Relaxed surfaces of Sr2NbO4 (I4/mmm)

Miller indices refer to the conventional cell with roughly a = 4.0 Å, c = 12.7 Å. A slab's termination, or an adsorbate's site, needn't be the most stable one. Unless it was free, the lattice is the bulk crystal's, which may come from another functional.

A (101) slab (6 Nb, 24 O and 12 Sr atoms), relaxed in PBEsol:
42
Lattice="3.9964 0 0 0 13.1865 0 0 0 26.8253" pbc="T T F"
O 0 0.914 7.904
Sr 1.998 2.18 8.389
Sr 0 8.853 8.556
O 1.998 4.481 9.26
O 0 11.159 9.326
Nb 0 13.084 9.503
Nb 1.998 6.357 9.556
O 0 6.531 9.577
O 1.998 13.16 9.625
O 1.998 8.506 10.106
O 0 1.841 10.419
Sr 0 4.15 11.013
Sr 1.998 10.807 10.96
O 1.998 6.162 11.551
O 0 12.624 11.55
Sr 1.998 1.131 11.986
Sr 0 7.713 12.023
O 1.998 3.508 12.679
O 0 10.031 12.735
O 0 5.393 13.408
Nb 1.998 5.399 13.418
Nb 0 11.959 13.407
O 1.998 11.964 13.418
O 0 0.663 14.146
O 1.998 7.327 14.091
Sr 0 3.04 14.84
Sr 1.998 9.644 14.802
O 1.998 4.733 15.275
O 0 11.195 15.274
Sr 1.998 0.021 15.813
Sr 0 6.55 15.866
O 1.998 2.33 16.407
O 0 8.851 16.719
O 0 4.198 17.201
O 1.998 10.826 17.248
Nb 1.998 4.273 17.323
Nb 0 11.001 17.269
O 1.998 6.198 17.499
O 0 12.877 17.565
Sr 1.998 8.505 18.27
Sr 0 1.991 18.436
O 1.998 3.257 18.921

A (101) slab (6 Nb, 24 O and 12 Sr atoms), relaxed in PBEsol with the first 18 atoms held:
42
Lattice="3.9964 0 0 0 13.1865 0 0 0 26.2702" pbc="T T F"
Sr 0 3.031 10.953
Sr 1.998 9.624 10.953
O 1.998 4.776 11.508
O 0 11.37 11.508
Sr 0 6.522 12.064
Sr 1.998 13.115 12.064
O 1.998 2.21 12.789
O 0 8.804 12.789
O 0 4.171 13.413
Nb 1.998 4.171 13.413
Nb 0 10.764 13.413
O 1.998 10.764 13.413
O 1.998 6.131 14.036
O 0 12.725 14.036
Sr 0 1.82 14.762
Sr 1.998 8.413 14.762
O 1.998 3.565 15.317
O 0 10.159 15.317
O 1.998 6.319 7.903
O 0 12.912 7.903
Sr 1.998 1.024 8.477
Sr 0 7.617 8.477
O 1.998 3.367 9.25
O 0 9.96 9.25
Nb 1.998 5.291 9.48
Nb 0 11.884 9.48
O 0 5.363 9.628
O 1.998 11.956 9.628
O 0 0.652 10.398
O 1.998 7.245 10.398
Sr 0 5.412 15.839
Sr 1.998 12.005 15.839
O 1.998 1.124 16.604
O 0 7.717 16.604
O 0 3.06 17.267
Nb 1.998 3.23 17.279
O 1.998 9.653 17.267
Nb 0 9.823 17.279
O 1.998 5.106 17.572
O 0 11.7 17.572
Sr 0 0.793 18.331
Sr 1.998 7.386 18.331

A (001) slab (2 Nb, 8 O and 4 Sr atoms), relaxed in PBEsol:
14
Lattice="3.9964 0 0 0 3.9964 0 0 0 25.7978" pbc="T T F"
O 1.998 1.998 7.745
Sr 0 0 7.929
O 1.998 0 9.747
O 0 1.998 9.747
Nb 1.998 1.998 9.736
Sr 0 0 11.597
O 1.998 1.998 11.809
O 0 0 13.989
Sr 1.998 1.998 14.2
Nb 0 0 16.062
O 1.998 0 16.051
O 0 1.998 16.051
Sr 1.998 1.998 17.869
O 0 0 18.052

A (110) slab (8 Nb, 32 O and 16 Sr atoms), relaxed in PBEsol:
56
Lattice="5.6518 0 0 0 12.5663 0 0 0 26.7035" pbc="T T F"
O 1.486 6.283 7.862
O 4.165 6.283 7.862
Nb 0 6.283 8.911
Sr 2.826 4.532 8.966
Sr 2.826 8.034 8.966
Nb 2.826 0 9.085
O 2.826 1.988 9.178
O 2.826 10.578 9.178
Sr 0 1.951 9.253
Sr 0 10.615 9.253
O 0 4.316 9.376
O 0 8.25 9.376
O 1.358 0 10.394
O 4.294 0 10.394
O 1.429 6.283 10.609
O 4.223 6.283 10.609
O 0 2.043 11.823
O 0 10.523 11.823
Nb 0 0 11.871
Sr 2.826 1.847 11.941
Sr 0 4.497 11.89
Sr 0 8.07 11.89
Sr 2.826 10.719 11.941
Nb 2.826 6.283 11.958
O 2.826 4.255 12.077
O 2.826 8.312 12.077
O 1.418 0 13.298
O 4.234 0 13.298
O 1.418 6.283 13.406
O 4.234 6.283 13.406
O 2.826 2.028 14.627
O 2.826 10.538 14.627
Nb 2.826 0 14.745
Sr 0 1.787 14.813
Sr 2.826 4.436 14.762
Nb 0 6.283 14.832
Sr 2.826 8.131 14.762
Sr 0 10.78 14.813
O 0 4.24 14.88
O 0 8.326 14.88
O 1.429 0 16.095
O 4.223 0 16.095
O 1.358 6.283 16.31
O 4.294 6.283 16.31
O 0 1.967 17.328
O 0 10.599 17.328
Sr 0 4.332 17.451
O 2.826 4.295 17.525
Sr 0 8.234 17.451
O 2.826 8.271 17.525
Nb 2.826 6.283 17.618
Sr 2.826 1.751 17.737
Sr 2.826 10.816 17.737
Nb 0 0 17.792
O 1.486 0 18.842
O 4.165 0 18.842

A (102) slab (8 Nb, 32 O and 16 Sr atoms), relaxed in PBEsol:
56
Lattice="3.9964 0 0 0 14.8928 0 0 0 30.5744" pbc="T T F"
O 1.998 5.842 8.005
O 1.998 2.685 8.565
Sr 0 6.884 8.67
Nb 1.998 4.421 9.286
O 0 4.462 9.429
Sr 0 1.86 9.688
O 0 8.684 10.267
Sr 1.998 13.065 10.561
O 1.998 5.828 10.795
Nb 0 10.432 11.029
O 1.998 3.186 11.065
O 1.998 10.574 11.062
O 1.998 0.28 11.817
Sr 1.998 7.917 11.868
Sr 0 4.739 12.024
O 0 12.303 12.084
O 0 2.102 12.696
Nb 1.998 2.083 12.666
O 0 9.665 12.889
O 0 6.811 13.356
Sr 0 14.363 13.394
Sr 1.998 11.075 13.704
O 1.998 3.73 13.919
O 1.998 1.044 14.442
Nb 0 8.477 14.507
O 1.998 8.478 14.499
O 1.998 13.139 14.915
Sr 1.998 5.808 15.228
Sr 0 2.59 15.346
O 0 10.151 15.659
O 0 7.353 16.132
O 0 14.813 16.076
Nb 1.998 14.814 16.068
O 0 4.668 16.655
Sr 0 12.216 16.87
O 1.998 1.587 17.218
Sr 1.998 8.928 17.181
O 1.998 13.625 17.685
Nb 0 6.315 17.909
O 1.998 6.296 17.879
O 1.998 10.988 18.491
Sr 1.998 3.659 18.55
Sr 0 0.481 18.707
O 0 8.118 18.757
O 0 5.212 19.509
O 0 12.717 19.512
Nb 1.998 12.859 19.546
O 0 2.57 19.779
Sr 0 10.226 20.014
O 1.998 14.607 20.307
Sr 1.998 6.538 20.886
O 1.998 3.936 21.146
Nb 0 3.977 21.289
Sr 1.998 1.514 21.904
O 0 5.713 22.009
O 0 2.556 22.57

A (001) slab (6 Nb, 24 O and 12 Sr atoms), relaxed in PBEsol:
42
Lattice="5.6518 0 0 2.8259 8.4776 0 0 0 25.7978" pbc="T T F"
O 3.02 0.307 7.692
O 3.024 5.331 7.723
O 5.483 2.85 7.805
Sr 5.549 0.213 7.884
Sr 2.882 2.828 7.906
Sr 5.546 5.439 7.876
O 4.245 7.074 9.534
O 7.069 7.058 9.531
Nb 2.824 0 9.629
O 1.409 1.416 9.687
O 7.057 4.245 9.74
Nb 2.825 5.654 9.663
Nb 5.65 2.829 9.828
O 4.25 1.406 9.887
O 4.243 4.239 9.94
Sr 5.678 5.74 11.519
Sr 2.787 2.763 11.583
Sr 2.85 8.452 11.574
O 2.777 5.831 11.74
O 5.595 8.383 11.725
O 5.819 2.757 11.843
O 5.615 5.696 13.876
O 5.594 0.09 14.004
O 2.955 2.637 13.992
Sr 2.843 5.704 14.146
Sr 2.838 0.015 14.153
Sr 5.63 2.738 14.2
O 1.42 4.229 15.805
Nb 5.657 5.638 15.896
O 4.251 7.053 15.907
O 4.253 4.223 15.977
O 7.062 7.064 15.959
O 1.414 1.404 16.103
Nb 2.836 2.812 16.07
Nb 8.475 8.473 16.097
O 4.241 1.402 16.306
Sr 5.753 3.031 17.849
Sr 2.772 5.644 17.813
Sr 5.56 8.246 17.84
O 5.748 5.622 17.928
O 2.608 3.137 18.006
O 3.016 8.161 18.035
